Relaxed structures from a DFT study of interstitial B in BN (F-43m)

They can include metastable forms and reference structures, such as a clean host or a free molecule. Learned potentials proposed many of the starting structures, and made any amorphous part.

A periodic cell (B129N128, net moment 1 μB), relaxed in DD-r2SCAN (22.4% exact exchange):
257
Lattice="-7.1836 7.1836 7.1836 7.1836 -7.1836 7.1836 7.1836 7.1836 -7.1836" pbc="T T T"
N 8.077 4.492 -4.489
N 6.295 6.296 -4.474
N 4.491 8.078 -4.489
B 4.489 4.489 -3.919
B 7.181 3.61 -3.581
B 3.608 7.183 -3.581
B 3.468 3.469 -3.375
B 5.509 5.51 -3.375
N 8.076 2.697 -2.692
N 9.875 4.49 -2.692
N 2.696 8.077 -2.692
N 4.489 9.876 -2.692
N 4.482 2.622 -2.599
N 2.621 4.483 -2.599
N 6.356 4.496 -2.599
N 4.495 6.357 -2.599
B 7.181 1.798 -1.791
B 10.773 1.81 -1.811
B 8.981 3.595 -1.789
B 1.797 7.182 -1.791
B 3.593 8.982 -1.789
B 3.586 1.754 -1.743
B 1.753 3.587 -1.743
B 5.399 3.579 -1.747
B 3.578 5.4 -1.747
B 7.225 5.392 -1.743
B 5.391 7.226 -1.743
N 0.895 0.896 -0.895
N 4.488 0.873 -0.865
N 8.078 0.9 -0.9
N 2.681 2.682 -0.867
N 6.292 2.686 -0.871
N 9.877 2.696 -0.9
N 0.872 4.489 -0.865
N 4.489 4.49 -0.876
N 8.106 4.491 -0.865
N 2.685 6.293 -0.871
N 6.296 6.298 -0.867
N 0.899 8.079 -0.9
N 4.49 8.107 -0.865
N 2.695 9.878 -0.9
B 3.591 -0.014 0.016
B 7.18 0.001 -0.001
B 1.788 1.789 0.016
B 5.389 1.786 0.019
B 8.977 1.798 -0.001
B -0.015 3.592 0.016
B 3.586 3.587 0.017
B 7.192 3.59 0.019
B 1.785 5.39 0.019
B 5.391 5.393 0.017
B 0 7.181 -0.001
B 3.589 7.193 0.019
B 1.797 8.978 -0.001
N 4.489 -0.908 0.907
N 2.69 0.89 0.908
N 6.287 0.892 0.906
N 9.876 0.902 0.889
N 13.468 0.897 0.895
N 0.889 2.691 0.908
N 4.489 2.69 0.908
N 8.086 2.691 0.906
N 11.672 2.692 0.898
N 2.688 4.49 0.908
N 6.289 4.489 0.908
N 0.891 6.288 0.906
N 4.488 6.29 0.908
N 2.69 8.087 0.906
N 0.901 9.877 0.889
N 2.691 11.673 0.898
N 0.896 13.469 0.895
B 3.59 -1.8 1.799
B 1.793 -0.003 1.798
B 5.389 -0.007 1.8
B 8.985 -0.007 1.789
B 12.565 0.002 1.79
B -0.004 1.794 1.798
B 3.59 1.791 1.801
B 7.189 1.789 1.799
B 10.776 1.794 1.794
B 1.79 3.591 1.801
B 5.389 3.589 1.801
B 8.985 3.59 1.8
B -0.008 5.39 1.8
B 3.588 5.39 1.801
B 7.187 5.389 1.801
B 1.788 7.19 1.799
B 5.388 7.188 1.801
B -0.008 8.986 1.789
B 3.588 8.986 1.8
B 1.792 10.777 1.794
B 0.001 12.566 1.79
N 4.489 -2.694 2.695
N 8.084 -2.696 2.695
N 2.691 -0.902 2.695
N 6.288 -0.904 2.694
N 9.909 -0.93 2.682
N 0.9 0.901 2.696
N 4.49 0.892 2.694
N 8.091 0.887 2.692
N -0.903 2.692 2.695
N 2.692 2.693 2.694
N 6.29 2.689 2.694
N 9.882 2.69 2.694
N -2.695 4.49 2.695
N 0.891 4.491 2.694
N 4.489 4.49 2.694
N 8.086 4.489 2.694
N -0.905 6.29 2.694
N 2.688 6.291 2.694
N 6.285 6.287 2.694
N 0.886 8.092 2.692
N 4.488 8.087 2.694
N -0.932 9.91 2.682
N 2.689 9.883 2.694
B 3.589 -3.587 3.59
B 7.183 -3.594 3.596
B 1.794 -1.794 3.596
B 5.388 -1.8 3.59
B 8.979 -1.814 3.602
B 0.01 0.011 3.595
B 3.59 -0.006 3.588
B 7.189 -0.008 3.59
B -1.795 1.795 3.596
B 1.794 1.795 3.588
B 5.39 1.79 3.587
B 8.986 1.79 3.59
B -3.588 3.59 3.59
B -0.007 3.591 3.588
B 3.59 3.591 3.587
B 7.189 3.588 3.587
B -1.802 5.389 3.59
B 1.789 5.391 3.587
B 5.387 5.388 3.587
B -3.595 7.184 3.596
B -0.009 7.19 3.59
B 3.587 7.19 3.587
B -1.815 8.98 3.602
B 1.789 8.987 3.59
N 4.488 -4.481 4.483
N 8.071 -4.494 4.502
N 6.286 -2.695 4.492
N 0.906 -0.894 4.502
N 4.489 -0.907 4.483
N 8.085 -0.902 4.491
N -0.895 0.908 4.502
N 2.693 0.893 4.483
N 6.29 0.889 4.48
N 0.892 2.694 4.483
N 4.49 2.689 4.48
N 8.089 2.688 4.48
N -4.482 4.489 4.483
N -0.908 4.49 4.483
N 2.688 4.491 4.48
N 6.289 4.488 4.48
N -2.696 6.287 4.492
N 0.888 6.291 4.48
N 4.487 6.29 4.48
N -4.495 8.072 4.502
N -0.903 8.086 4.491
N 2.687 8.091 4.48
B 7.178 -5.39 5.391
B 5.386 -3.59 5.388
B 3.591 -1.798 5.388
B 7.18 -1.799 5.395
B 1.799 0.002 5.391
B 5.387 -0.014 5.373
B 0.001 1.801 5.391
B 3.589 1.786 5.369
B 7.19 1.789 5.373
B -1.799 3.592 5.388
B 1.784 3.591 5.369
B 5.392 3.587 5.371
B 8.992 3.591 5.373
B -3.591 5.387 5.388
B -0.015 5.388 5.373
B 3.585 5.393 5.371
B 7.193 5.389 5.369
B -5.391 7.179 5.391
B -1.8 7.181 5.395
B 1.788 7.191 5.373
B 5.388 7.194 5.369
N 6.281 -4.489 6.289
N 4.489 -2.694 6.287
N 2.696 -0.899 6.289
N 6.284 -0.901 6.284
N 0.899 0.9 6.289
N 4.49 0.873 6.255
N -0.9 2.698 6.289
N 2.683 2.684 6.256
N 6.296 2.682 6.257
N -2.695 4.49 6.287
N 0.872 4.491 6.255
N 4.489 4.49 6.263
N 8.105 4.488 6.255
N -4.49 6.282 6.289
N -0.902 6.285 6.284
N 2.681 6.297 6.257
N 6.294 6.295 6.256
N 4.487 8.106 6.255
B 5.388 1.755 7.132
B 3.573 3.574 7.129
B 7.223 3.59 7.132
B 1.754 5.39 7.132
B 5.404 5.405 7.129
B 3.589 7.225 7.132
B 5.385 -5.384 7.178
B 3.592 -3.592 7.185
B 1.809 -1.796 7.2
B 5.385 -1.796 7.185
B 0.005 0.006 7.199
B 3.592 -0.003 7.178
B -1.797 1.81 7.2
B 1.794 1.795 7.179
B -3.593 3.594 7.185
B -0.005 3.594 7.178
B -5.386 5.386 7.178
B -1.797 5.386 7.185
N 4.491 2.622 7.986
N 2.621 4.493 7.986
N 6.357 4.487 7.986
N 4.486 6.358 7.986
N 2.702 -2.694 8.09
N 6.275 -2.694 8.09
N 0.904 -0.896 8.091
N 4.489 -0.896 8.081
N -0.897 0.905 8.091
N 2.693 0.898 8.079
N 6.285 0.894 8.072
N -2.695 2.703 8.09
N 0.897 2.694 8.079
N -0.897 4.49 8.081
N 0.893 6.286 8.072
B 5.446 3.532 8.753
B 3.531 5.447 8.753
B 5.382 -3.593 8.983
B 3.595 -1.795 8.983
B 1.798 0.002 8.982
B 5.385 0.002 8.978
B 0 1.799 8.982
B 3.596 1.794 8.974
B -1.796 3.596 8.983
B 1.792 3.597 8.974
B 0.001 5.386 8.978
N 4.489 4.49 9.179
N 2.697 -0.896 9.878
N 0.893 0.895 9.88
N 4.486 0.901 9.879
N -0.897 2.698 9.878
N 2.682 2.683 9.894
B 1.801 -1.795 10.772
B -0.001 0 10.772
B -1.797 1.802 10.772
B 1.784 1.785 10.779
N 0.901 -0.898 11.666
N -0.899 0.902 11.666
B -0.001 0.001 14.363

A periodic cell (B129N128, charge +3), relaxed in r2SCAN:
257
Lattice="-7.2192 7.2192 7.2192 7.2192 -7.2192 7.2192 7.2192 7.2192 -7.2192" pbc="T T T"
B 7.222 5.411 -5.41
B 5.415 7.22 -5.405
N 4.512 4.513 -4.509
N 8.121 4.511 -4.511
N 6.316 6.316 -4.506
N 4.51 8.121 -4.506
B 3.609 3.609 -3.609
B 7.218 3.609 -3.609
B 5.411 5.409 -3.604
B 9.023 5.403 -3.609
B 3.603 7.216 -3.604
B 7.206 7.192 -3.6
B 5.387 9.012 -3.6
N 8.121 2.707 -2.708
N 6.315 4.509 -2.705
N 9.925 4.511 -2.708
N 4.509 6.314 -2.702
N 8.117 6.31 -2.703
N 6.315 8.12 -2.7
N 4.505 9.922 -2.703
B 7.222 1.807 -1.808
B 10.833 1.816 -1.8
B 5.416 3.604 -1.81
B 9.023 3.609 -1.804
B 3.605 5.41 -1.807
B 7.213 5.402 -1.8
B 5.397 7.202 -1.791
B 3.597 9.019 -1.8
B 1.804 10.828 -1.804
N 0.907 0.902 -0.903
N 8.126 0.902 -0.902
N 11.736 0.908 -0.896
N 2.71 2.703 -0.908
N 6.318 2.702 -0.905
N 9.927 2.71 -0.901
N 4.511 4.506 -0.903
N 8.119 4.509 -0.901
N 2.701 6.316 -0.903
N 6.31 6.31 -0.896
N 4.505 8.115 -0.896
N 2.703 9.924 -0.901
N 0.904 11.732 -0.901
B 0.008 0.001 0.002
B 10.841 0.016 0.017
B 1.813 1.793 -0.026
B 5.43 1.791 -0.016
B 9.028 1.81 0.003
B 3.62 3.6 -0.026
B 7.223 3.604 -0.002
B 10.823 3.614 -0.002
B 1.794 5.426 -0.026
B 5.412 5.405 0.002
B 9.018 5.409 0.003
B 3.6 7.217 0.002
B 7.205 7.202 0.017
B 1.799 9.029 -0.002
B 5.397 9.01 0.017
B 0.004 10.833 0.003
B 3.603 10.823 0.003
B 1.809 12.628 -0.002
N 0.907 -0.903 0.903
N 8.126 -0.903 0.903
N 11.736 -0.897 0.909
N -0.897 0.908 0.909
N 2.713 0.901 0.902
N 6.322 0.896 0.897
N 9.93 0.904 0.905
N 0.899 2.705 0.886
N 4.512 2.7 0.902
N 8.123 2.705 0.902
N 2.708 4.514 0.886
N 6.316 4.506 0.903
N 9.923 4.513 0.902
N 0.895 6.317 0.902
N 4.505 6.31 0.909
N 8.116 6.314 0.905
N 2.701 8.122 0.903
N 6.31 8.115 0.909
N 0.9 9.929 0.902
N 4.509 9.921 0.905
N -0.901 11.735 0.905
N 2.708 11.728 0.902
B 3.674 1.739 1.739
B 1.804 3.609 1.654
B -0.067 5.48 1.739
B 7.222 -1.809 1.808
B 10.833 -1.8 1.817
B 1.813 -0.027 1.793
B 5.43 -0.017 1.792
B 9.028 0.002 1.81
B -0.008 1.797 1.798
B 7.23 1.799 1.8
B 10.825 1.808 1.809
B 5.44 3.6 1.793
B 9.023 3.609 1.805
B 3.616 5.421 1.798
B 7.221 5.41 1.809
B 1.794 7.245 1.793
B 5.412 7.217 1.814
B -0.006 9.035 1.8
B 3.605 9.026 1.809
B -1.803 10.833 1.81
B 1.804 10.828 1.805
N 8.121 -2.708 2.708
N 2.71 -0.909 2.704
N 6.318 -0.905 2.703
N 9.927 -0.902 2.71
N 0.899 0.886 2.705
N 4.512 0.901 2.701
N 8.123 0.901 2.706
N -0.92 2.705 2.705
N 2.679 2.734 2.735
N 6.322 2.703 2.704
N 9.925 2.707 2.708
N 0.929 4.484 2.735
N 4.527 4.514 2.705
N 8.121 4.511 2.708
N -0.904 6.317 2.701
N 2.708 6.333 2.705
N 6.316 6.316 2.713
N 0.898 8.127 2.704
N 4.511 8.122 2.713
N -0.904 9.929 2.706
N 2.706 9.926 2.708
B 3.609 -3.61 3.61
B 7.218 -3.61 3.61
B 5.416 -1.81 3.605
B 9.023 -1.805 3.61
B 3.62 -0.027 3.6
B 7.223 -0.003 3.605
B 1.804 1.653 3.61
B 5.44 1.793 3.6
B 9.023 1.804 3.61
B -0.152 3.609 3.61
B 1.804 3.609 3.61
B 3.76 3.609 3.61
B 7.229 3.609 3.61
B 10.817 3.609 3.61
B -1.832 5.426 3.6
B 5.44 5.426 3.619
B 1.804 5.565 3.61
B -0.013 7.245 3.6
B 3.62 7.245 3.619
B -1.808 9.029 3.605
B 1.804 9.035 3.61
N 4.512 -4.51 4.514
N 8.121 -4.512 4.512
N 6.315 -2.706 4.509
N 9.925 -2.708 4.512
N 4.511 -0.903 4.507
N 8.119 -0.902 4.509
N 2.708 0.886 4.514
N 6.316 0.902 4.507
N 9.923 0.901 4.514
N 0.929 2.734 4.485
N 4.527 2.705 4.514
N 8.121 2.707 4.512
N -0.92 4.514 4.514
N 2.679 4.484 4.485
N 6.322 4.515 4.516
N 9.925 4.511 4.512
N -2.709 6.316 4.507
N 0.899 6.333 4.514
N 4.512 6.317 4.519
N -0.903 8.122 4.507
N 2.71 8.127 4.516
N -2.707 9.924 4.509
B 7.222 -5.411 5.412
B 5.411 -3.605 5.409
B 9.023 -3.61 5.404
B 3.605 -1.808 5.411
B 7.213 -1.8 5.403
B 1.794 -0.027 5.426
B 5.412 0.001 5.406
B 9.018 0.002 5.409
B 3.616 1.798 5.422
B 7.221 1.808 5.411
B -1.832 3.6 5.426
B 5.44 3.619 5.426
B -3.613 5.41 5.411
B -0.008 5.421 5.422
B 7.23 5.419 5.42
B -5.41 7.216 5.409
B -1.804 7.217 5.406
B 1.813 7.245 5.426
B 5.43 7.235 5.428
B -3.606 9.019 5.403
B -0.067 1.739 5.48
B 3.675 5.48 5.481
B 1.804 3.609 5.566
N 6.316 -4.507 6.317
N 4.509 -2.703 6.315
N 8.117 -2.704 6.311
N 2.701 -0.903 6.317
N 6.31 -0.897 6.311
N 0.895 0.901 6.318
N 4.505 0.908 6.311
N 8.116 0.904 6.315
N -0.904 2.7 6.318
N 2.708 2.705 6.333
N 6.316 2.712 6.317
N -2.709 4.506 6.317
N 0.899 4.514 6.333
N 4.512 4.518 6.318
N -4.508 6.314 6.315
N -0.897 6.31 6.311
N 2.713 6.317 6.318
N 6.322 6.322 6.323
N -2.702 8.115 6.311
B 5.415 -5.406 7.221
B 7.206 -3.6 7.193
B 5.397 -1.792 7.203
B 3.6 0.001 7.218
B 7.205 0.016 7.203
B 1.794 1.793 7.246
B 5.412 1.813 7.218
B -0.013 3.6 7.246
B 3.62 3.619 7.246
B -1.804 5.405 7.218
B 1.813 5.426 7.246
B 5.43 5.427 7.236
B -3.597 7.202 7.203
B 0.008 7.217 7.218
N 4.511 -4.507 8.122
N 6.315 -2.701 8.121
N 4.505 -0.897 8.116
N 2.701 0.902 8.122
N 6.31 0.908 8.116
N 0.898 2.703 8.128
N 4.511 2.712 8.122
N -0.903 4.506 8.122
N 2.71 4.515 8.128
N -2.702 6.31 8.116
B 5.387 -3.6 9.012
B 3.597 -1.8 9.019
B 1.799 -0.003 9.029
B 5.397 0.016 9.011
B -0.006 1.799 9.036
B 3.605 1.808 9.027
B -1.808 3.604 9.029
B 1.804 3.609 9.035
B -3.606 5.402 9.019
N 4.505 -2.704 9.923
N 2.703 -0.902 9.925
N 0.9 0.901 9.929
N 4.509 0.904 9.922
N -0.904 2.705 9.929
N 2.706 2.707 9.927
N -2.707 4.509 9.925
B 1.804 -1.805 10.829
B 0.004 0.002 10.834
B 3.603 0.002 10.824
B -1.803 1.81 10.834
B 1.804 1.804 10.829
N 0.904 -0.902 11.733
N -0.901 0.904 11.736
N 2.708 0.901 11.729

A periodic cell (B129N128, charge +1), relaxed in r2SCAN:
257
Lattice="-7.2192 7.2192 7.2192 7.2192 -7.2192 7.2192 7.2192 7.2192 -7.2192" pbc="T T T"
N 6.311 6.314 -4.519
B 5.414 5.41 -3.614
B 8.987 5.405 -3.619
B 3.625 7.218 -3.617
B 7.203 7.22 -3.617
N 2.728 4.501 -2.711
N 6.311 4.505 -2.709
N 9.873 4.477 -2.708
N 4.518 6.314 -2.71
N 8.099 6.313 -2.711
N 2.729 8.126 -2.711
N 6.31 8.125 -2.71
B 10.827 1.806 -1.804
B 1.835 3.587 -1.806
B 5.414 3.601 -1.804
B 8.993 3.587 -1.803
B 3.625 5.407 -1.806
B 7.203 5.407 -1.803
B 1.853 7.219 -1.804
B 5.414 7.219 -1.805
B 3.625 9.032 -1.803
B 1.835 10.852 -1.803
N 8.121 0.9 -0.901
N 2.722 2.694 -0.902
N 6.312 2.699 -0.899
N 9.922 2.708 -0.903
N 0.955 4.477 -0.901
N 4.517 4.505 -0.9
N 8.1 4.501 -0.898
N 2.729 6.313 -0.898
N 6.31 6.314 -0.899
N 0.963 8.137 -0.887
N 4.518 8.125 -0.899
N 2.728 9.938 -0.898
N 0.906 11.731 -0.903
B 3.608 0.001 0.001
B 7.22 -0.001 0.001
B 1.807 1.802 -0.002
B 5.413 1.799 0.003
B 9.026 1.803 -0.002
B 0.012 3.601 -0.002
B 3.619 3.601 0.003
B 7.209 3.602 0.003
B 10.823 3.611 0.002
B 1.84 5.405 0.01
B 5.414 5.41 0.005
B 8.986 5.401 0.014
B 3.625 7.22 0.008
B 7.203 7.218 0.008
B 1.842 9.037 0.014
B 0.005 10.827 0.002
B 0.107 7.222 0.06
N 4.51 -0.9 0.909
N 8.125 -0.902 0.903
N 2.703 0.902 0.903
N 6.318 0.9 0.909
N 9.941 0.903 0.889
N 13.531 0.906 0.894
N 0.903 2.707 0.901
N 4.514 2.699 0.91
N 8.123 2.706 0.902
N -0.895 4.517 0.898
N 2.721 4.506 0.909
N 6.312 4.506 0.909
N 9.919 4.513 0.902
N 0.955 6.316 0.938
N 4.517 6.314 0.91
N 8.1 6.313 0.914
N 2.728 8.126 0.914
N 6.311 8.124 0.91
N 0.909 9.926 0.902
N 0.887 13.536 0.889
B 7.224 -1.806 1.807
B 1.773 0.001 1.782
B 5.414 0 1.81
B 9.054 -0.001 1.782
B 12.633 0 1.796
B -0.01 1.808 1.797
B 3.604 1.806 1.807
B 7.231 1.803 1.797
B 10.838 1.808 1.797
B 1.805 3.61 1.805
B 5.415 3.606 1.809
B 9.024 3.609 1.805
B 0.012 5.417 1.813
B 3.619 5.412 1.814
B 7.209 5.412 1.813
B 1.835 7.221 1.828
B 5.414 7.219 1.814
B 0.005 9.025 1.803
B 3.619 9.027 1.813
B 1.803 10.829 1.805
B -0.01 12.631 1.797
N 4.503 -2.702 2.712
N 8.128 -2.706 2.708
N 2.654 -0.903 2.672
N 6.321 -0.89 2.726
N 9.947 -0.906 2.696
N 0.881 0.907 2.696
N 4.507 0.89 2.726
N 8.174 0.904 2.672
N 11.736 0.905 2.7
N -0.908 2.714 2.701
N 2.7 2.707 2.708
N 6.324 2.703 2.712
N 9.941 2.714 2.701
N 0.903 4.513 2.708
N 4.514 4.505 2.715
N 8.123 4.513 2.709
N -0.901 6.32 2.701
N 2.722 6.317 2.721
N 6.312 6.314 2.716
N 0.906 8.121 2.707
N 4.516 8.125 2.716
N -0.905 9.919 2.7
N 2.705 9.926 2.709
N 0.887 11.725 2.701
B 7.224 -3.608 3.609
B 5.397 -1.805 3.609
B 9.061 -1.818 3.597
B 3.501 0.003 3.551
B 7.326 -0.002 3.55
B -1.806 1.81 3.605
B 1.766 1.818 3.597
B 5.43 1.806 3.609
B 9.059 1.815 3.6
B -3.601 3.618 3.607
B -0.01 3.618 3.607
B 3.604 3.608 3.609
B 7.231 3.618 3.612
B -1.806 5.421 3.607
B 1.807 5.417 3.613
B 5.413 5.412 3.616
B 0.001 7.22 3.609
B 3.616 7.22 3.619
B 7.211 7.219 3.619
B -1.805 9.018 3.607
B 1.802 9.022 3.612
B -3.6 10.821 3.607
B -0.01 10.82 3.607
B 3.597 10.821 3.612
N 4.288 -0.965 4.45
N 6.54 0.966 4.45
N 4.51 -4.505 4.515
N 8.125 -4.511 4.513
N 6.321 -2.689 4.525
N 8.182 -0.917 4.498
N 2.646 0.917 4.498
N -2.702 2.715 4.51
N 0.881 2.719 4.508
N 4.507 2.689 4.525
N 8.174 2.743 4.511
N -4.497 4.525 4.512
N -0.907 4.521 4.509
N 2.703 4.512 4.513
N 6.318 4.505 4.515
N -2.706 6.322 4.51
N 0.901 6.319 4.511
N 4.513 6.315 4.517
N 8.121 6.316 4.514
N -4.512 8.12 4.511
N -0.905 8.117 4.51
N 2.707 8.123 4.514
N -2.703 9.918 4.509
N 0.887 9.913 4.512
B 7.22 -5.413 5.414
B 5.414 -3.604 5.415
B 3.501 -1.864 5.417
B 7.326 -1.864 5.412
B 1.755 0 5.415
B 4.7 0 5.414
B 6.127 0 5.414
B -0.017 1.812 5.414
B 3.502 1.864 5.412
B 7.326 1.864 5.417
B -1.805 3.618 5.415
B 1.773 3.633 5.414
B 5.414 3.605 5.415
B -3.603 5.424 5.415
B -0.008 5.424 5.414
B 3.608 5.414 5.414
B 7.22 5.414 5.415
B -5.415 7.219 5.415
B -1.805 7.219 5.415
B 1.804 7.219 5.415
B 5.414 7.219 5.415
B -3.603 9.015 5.414
B -0.008 9.015 5.415
N 8.121 -6.315 6.315
N 6.318 -4.505 6.314
N 4.507 -2.689 6.304
N 2.646 -0.917 6.332
N 0.88 0.907 6.321
N -0.909 2.715 6.32
N 2.654 2.743 6.318
N 6.321 2.689 6.304
N -2.703 4.521 6.32
N 0.887 4.525 6.317
N 4.51 4.505 6.314
N -4.512 6.319 6.318
N -0.905 6.322 6.319
N 2.707 6.316 6.315
N 6.314 6.315 6.312
N -2.706 8.117 6.319
N 4.513 8.124 6.312
N 6.539 -0.965 6.38
N 4.288 0.965 6.38
B 5.413 -5.411 7.213
B 5.43 -1.805 7.22
B -1.805 1.81 7.224
B 1.768 1.815 7.23
B 5.397 1.806 7.22
B -3.6 3.618 7.222
B -0.01 3.618 7.222
B 3.597 3.618 7.217
B -5.418 5.417 7.217
B -1.805 5.421 7.222
B 1.802 5.417 7.217
B 5.414 5.412 7.213
B 3.616 7.219 7.21
B 7.211 7.22 7.21
B 3.501 -0.002 7.279
N 4.514 -4.504 8.114
N 4.507 -0.89 8.104
N 6.321 0.89 8.104
N -2.703 2.714 8.128
N 0.887 2.714 8.128
N 4.503 2.703 8.117
N -4.514 4.513 8.121
N -0.905 4.52 8.13
N 2.705 4.513 8.121
N 6.314 4.505 8.114
N 4.516 6.314 8.113
N 2.654 0.904 8.157
B 5.415 -3.605 9.02
B 3.604 -1.806 9.023
B 1.773 -0.001 9.047
B 5.414 0 9.019
B -0.01 1.808 9.033
B 3.597 1.803 9.033
B -1.807 3.614 9.028
B 1.803 3.609 9.024
B 5.413 3.606 9.02
B -3.623 5.417 9.016
B 3.619 5.412 9.016
N 4.514 -2.699 9.919
N 2.703 -0.902 9.926
N 0.887 0.903 9.94
N 4.51 0.9 9.92
N -0.905 2.715 9.935
N 2.705 2.706 9.927
N 4.516 4.506 9.92
B 1.807 -1.802 10.832
B 3.608 -0.001 10.828
B -1.805 1.808 10.835
B 1.802 1.803 10.832
N -0.905 0.905 11.736
